Relaxed surfaces of MoRu5Al7 (P4/nmm)

Miller indices refer to the conventional cell with roughly a = 3.1 Å, c = 37.4 Å. A slab's termination, or an adsorbate's site, needn't be the most stable one. Unless it was free, the lattice is the bulk crystal's, which may come from another functional.

A (001) slab (14 Al, 2 Mo and 10 Ru atoms), relaxed in r2SCAN:
26
Lattice="3.0878 0 0 0 3.0878 0 0 0 50.4622" pbc="T T F"
Al 0.772 0.772 7.387
Ru 2.316 2.316 8.548
Al 0.772 0.772 10.102
Ru 2.316 2.316 11.584
Al 0.772 0.772 12.849
Al 2.316 2.316 14.424
Ru 0.772 0.772 15.688
Al 2.316 2.316 17.178
Ru 0.772 0.772 18.71
Al 2.316 2.316 19.932
Al 0.772 0.772 21.509
Ru 2.316 2.316 22.826
Mo 0.772 0.772 24.5
Mo 2.316 2.316 25.962
Ru 0.772 0.772 27.636
Al 2.316 2.316 28.953
Al 0.772 0.772 30.531
Ru 2.316 2.316 31.752
Al 0.772 0.772 33.284
Ru 2.316 2.316 34.774
Al 0.772 0.772 36.039
Al 2.316 2.316 37.613
Ru 0.772 0.772 38.878
Al 2.316 2.316 40.361
Ru 0.772 0.772 41.914
Al 2.316 2.316 43.075
